Relaxed point defects in TbSb3S6 (P21/m)

Each is one defect in a periodic cell, named by the atoms that it adds and removes. Nearby atoms may have rearranged, and its site needn't be the most stable one. Unless it was free, the lattice is the bulk crystal's, which may come from another functional.

One interstitial H atom (HS36Sb18Tb6, charge -1), loosely relaxed in r2SCAN+rVV10:
61
Lattice="11.2066 0 0.345 0 11.4455 0 -2.1044 0 11.3608" pbc="T T T"
Tb 1.969 0.974 0.335
Tb 1.981 4.769 0.323
Tb 1.98 8.592 0.353
S 4.121 2.872 0.512
S 4.129 6.686 0.529
S 4.123 10.508 0.542
S 10.471 4.823 1.52
S 10.466 0.952 1.58
S 10.467 8.545 1.587
Sb 6.142 0.991 2.037
Sb 6.105 4.779 2.047
Sb 6.108 8.625 2.08
S 1.87 2.874 2.41
S 1.871 6.668 2.429
S 1.853 10.514 2.479
S 7.722 2.885 2.584
S 7.68 6.693 2.601
S 7.703 10.524 2.616
Sb -0.425 6.668 3.282
Sb -0.347 2.796 3.493
Sb -0.392 10.584 3.509
H 4.531 10.596 3.748
Sb 3.603 0.503 4.461
Sb 2.955 4.692 4.843
Sb 2.931 8.496 4.795
S 0.397 8.561 5.048
S 0.368 0.963 5.065
S 0.433 4.729 5.084
S 6.075 0.957 5.334
S 6.119 4.776 5.276
S 6.08 8.575 5.327
S 3.004 10.451 6.342
S 3.201 2.934 6.514
S 3.039 6.646 6.458
S 8.626 2.862 6.645
S 8.682 10.507 6.637
S 8.713 6.675 6.664
Sb 5.889 2.926 6.946
Sb 6.199 6.664 6.946
Sb 6.234 10.42 7.056
Sb 9.461 1.006 8.235
Sb 9.461 4.716 8.255
Sb 9.565 8.569 8.433
S 1.36 0.965 9.082
S 1.347 4.79 9.099
S 1.397 8.606 9.086
S 7.206 4.776 9.244
S 7.221 8.606 9.216
S 7.213 0.933 9.252
Sb 2.938 2.887 9.574
Sb 2.965 6.68 9.619
Sb 2.961 10.527 9.641
S -1.404 2.859 10.097
S -1.399 6.727 10.069
S -1.394 10.463 10.126
S 4.971 0.964 11.144
S 4.95 4.782 11.149
S 4.948 8.614 11.167
Tb 7.114 2.874 11.373
Tb 7.09 6.685 11.358
Tb 7.115 10.494 11.406
